Relaxed surfaces of La2Pd4Al3 (Cmce)

Miller indices refer to the conventional cell with roughly a = 5.8 Å, b = 16.0 Å, c = 7.6 Å. A slab's termination, or an adsorbate's site, needn't be the most stable one. Unless it was free, the lattice is the bulk crystal's, which may come from another functional.

A (010) slab (12 Al, 8 La and 16 Pd atoms), relaxed in RPBE with the first 18 atoms held:
36
Lattice="5.8533 0 0 0 7.626 0 0 0 31.1731" pbc="T T F"
Pd 1.463 1.906 6.964
Pd 4.39 1.906 6.964
Al 0 3.823 7.845
Al 2.927 7.616 7.845
Pd 1.463 5.719 8.809
Pd 4.39 5.719 8.809
La 0 0.633 9.261
La 2.927 3.18 9.261
Pd 2.927 0.143 10.62
Pd 0 3.67 10.62
Al 1.463 5.719 11.366
Al 4.39 5.719 11.366
Al 1.463 1.906 12.031
Al 4.39 1.906 12.031
Pd 2.927 3.956 12.777
Pd 0 7.483 12.777
La 0 4.448 13.998
La 2.927 6.991 13.998
Pd 1.463 1.906 14.672
Pd 4.39 1.906 14.672
Al 0 0.003 15.751
Al 2.927 3.81 15.751
Pd 1.463 5.719 16.839
Pd 4.39 5.719 16.839
La 2.927 0.64 17.488
La 0 3.173 17.488
Pd 0 0.136 18.751
Pd 2.927 3.677 18.751
Al 1.463 5.719 19.496
Al 4.39 5.719 19.496
Al 1.463 1.906 20.135
Al 4.39 1.906 20.135
Pd 0 3.975 20.832
Pd 2.927 7.464 20.832
La 2.927 4.186 21.929
La 0 7.253 21.929

A (010) slab (12 Al, 8 La and 16 Pd atoms), relaxed in RPBE with the first 18 atoms held:
36
Lattice="5.8533 0 0 0 7.626 0 0 0 31.1731" pbc="T T F"
La 2.927 4.189 6.738
La 0 7.25 6.738
Pd 0 3.976 7.835
Pd 2.927 7.463 7.835
Al 1.463 1.906 8.526
Al 4.39 1.906 8.526
Al 1.463 5.719 9.175
Al 4.39 5.719 9.175
Pd 0 0.136 9.913
Pd 2.927 3.677 9.913
La 2.927 0.635 11.17
La 0 3.178 11.17
Pd 1.463 5.719 11.846
Pd 4.39 5.719 11.846
Al 0 0 12.922
Al 2.927 3.813 12.922
Pd 1.463 1.906 13.998
Pd 4.39 1.906 13.998
La 0 4.433 14.652
La 2.927 7.006 14.652
Pd 2.927 3.951 15.892
Pd 0 7.488 15.892
Al 1.463 1.906 16.673
Al 4.39 1.906 16.673
Al 1.463 5.719 17.27
Al 4.39 5.719 17.27
Pd 2.927 0.134 18.011
Pd 0 3.679 18.011
La 0 0.625 19.408
La 2.927 3.188 19.408
Pd 1.463 5.719 19.835
Pd 4.39 5.719 19.835
Al 0 3.823 20.804
Al 2.927 7.616 20.804
Pd 1.463 1.906 21.693
Pd 4.39 1.906 21.693

A (010) slab with OH added as an adsorbate (24 Al, 1 H, 16 La, 1 O and 32 Pd atoms), relaxed in RPBE with the first 36 atoms held:
74
Lattice="5.8533 7.626 0 -5.8533 7.626 0 0 0 31.1731" pbc="T T F"
Pd -1.463 1.906 6.964
Pd 1.463 1.906 6.964
Pd -1.463 9.532 6.964
Pd 1.463 9.532 6.964
Al 0 3.823 7.845
Al -2.927 7.616 7.845
Al 2.927 7.616 7.845
Al 0 11.449 7.845
Pd -4.39 5.719 8.809
Pd -1.463 5.719 8.809
Pd 1.463 5.719 8.809
Pd 4.39 5.719 8.809
La 0 0.633 9.261
La 0 8.259 9.261
La -2.927 10.806 9.261
La 2.927 10.806 9.261
Pd 0 3.67 10.62
Pd -2.927 7.769 10.62
Pd 2.927 7.769 10.62
Pd 0 11.296 10.62
Al -4.39 5.719 11.366
Al -1.463 5.719 11.366
Al 1.463 5.719 11.366
Al 4.39 5.719 11.366
Al -1.463 1.906 12.031
Al 1.463 1.906 12.031
Al -1.463 9.532 12.031
Al 1.463 9.532 12.031
Pd -2.927 3.956 12.777
Pd 2.927 3.956 12.777
Pd 0 7.483 12.777
Pd 0 15.109 12.777
La 0 4.448 13.998
La -2.927 6.991 13.998
La 2.927 6.991 13.998
La 0 12.074 13.998
Pd -1.464 1.907 14.673
Pd -4.385 9.534 14.674
Pd -1.464 9.537 14.678
Pd 1.461 9.535 14.675
Al -2.927 3.828 15.726
Al -0.003 7.622 15.731
Al 0.002 15.236 15.718
Al -2.923 11.433 15.77
Pd -4.389 5.722 16.839
Pd -1.467 5.727 16.849
Pd 1.462 5.725 16.821
Pd -1.457 13.346 16.856
La -0.006 3.176 17.473
La -2.926 8.261 17.501
La 2.93 8.262 17.482
La 0.004 10.805 17.505
Pd -2.94 11.282 18.727
Pd -0.021 0.119 18.763
Pd 0.008 7.792 18.754
Pd 2.954 11.322 18.756
Al 1.466 5.723 19.449
Al -1.465 5.781 19.516
Al -1.469 13.284 19.527
Al 1.462 13.342 19.485
Al -1.46 1.913 20.123
Al -4.383 9.539 20.122
Al 1.455 9.543 20.134
Al -1.468 9.545 20.189
Pd -0.02 3.977 20.727
Pd 2.951 7.485 20.721
Pd -2.931 7.479 20.847
Pd 0 11.596 20.862
La -2.932 4.197 21.904
La 0.023 14.876 21.899
La 2.724 4.271 22.074
La 0.168 7.172 22.057
O 1.503 5.765 23.572
H 2.101 6.291 24.137

A (010) slab with OH added as an adsorbate (24 Al, 1 H, 16 La, 1 O and 32 Pd atoms), relaxed in RPBE with the first 36 atoms held:
74
Lattice="5.8533 7.626 0 -5.8533 7.626 0 0 0 31.1731" pbc="T T F"
Pd -1.463 1.906 6.964
Pd 1.463 1.906 6.964
Pd -1.463 9.532 6.964
Pd 1.463 9.532 6.964
Al 0 3.823 7.845
Al -2.927 7.616 7.845
Al 2.927 7.616 7.845
Al 0 11.449 7.845
Pd -4.39 5.719 8.809
Pd -1.463 5.719 8.809
Pd 1.463 5.719 8.809
Pd 4.39 5.719 8.809
La 0 0.633 9.261
La 0 8.259 9.261
La -2.927 10.806 9.261
La 2.927 10.806 9.261
Pd 0 3.67 10.62
Pd -2.927 7.769 10.62
Pd 2.927 7.769 10.62
Pd 0 11.296 10.62
Al -4.39 5.719 11.366
Al -1.463 5.719 11.366
Al 1.463 5.719 11.366
Al 4.39 5.719 11.366
Al -1.463 1.906 12.031
Al 1.463 1.906 12.031
Al -1.463 9.532 12.031
Al 1.463 9.532 12.031
Pd -2.927 3.956 12.777
Pd 2.927 3.956 12.777
Pd 0 7.483 12.777
Pd 0 15.109 12.777
La 0 4.448 13.998
La -2.927 6.991 13.998
La 2.927 6.991 13.998
La 0 12.074 13.998
Pd -1.461 1.903 14.678
Pd 1.461 1.903 14.678
Pd -1.462 9.528 14.674
Pd 1.462 9.528 14.674
Al -2.929 3.823 15.72
Al 2.929 3.823 15.72
Al 0 15.237 15.744
Al 0 7.621 15.751
Pd -1.459 5.705 16.837
Pd 1.459 5.705 16.837
Pd -4.383 5.716 16.857
Pd 4.383 5.716 16.857
La 0 3.168 17.505
La -2.911 8.261 17.477
La 2.911 8.261 17.477
La 0 10.817 17.493
Pd 0 0.136 18.688
Pd 0 7.73 18.734
Pd -2.907 11.289 18.792
Pd 2.907 11.289 18.792
Al -1.458 5.691 19.492
Al 1.458 5.691 19.492
Al -4.394 5.762 19.526
Al 4.394 5.762 19.526
Al -4.392 9.463 20.131
Al -1.447 9.487 20.133
Al 1.447 9.487 20.133
Al 4.392 9.463 20.131
Pd 0 11.576 20.742
Pd 0 3.916 20.821
Pd -2.893 7.44 20.837
Pd 2.893 7.44 20.837
La -2.937 4.134 21.901
La 2.937 4.134 21.901
La 0 7.199 21.935
La 0 14.872 22.204
O 0 14.22 24.283
H 0 13.974 25.217
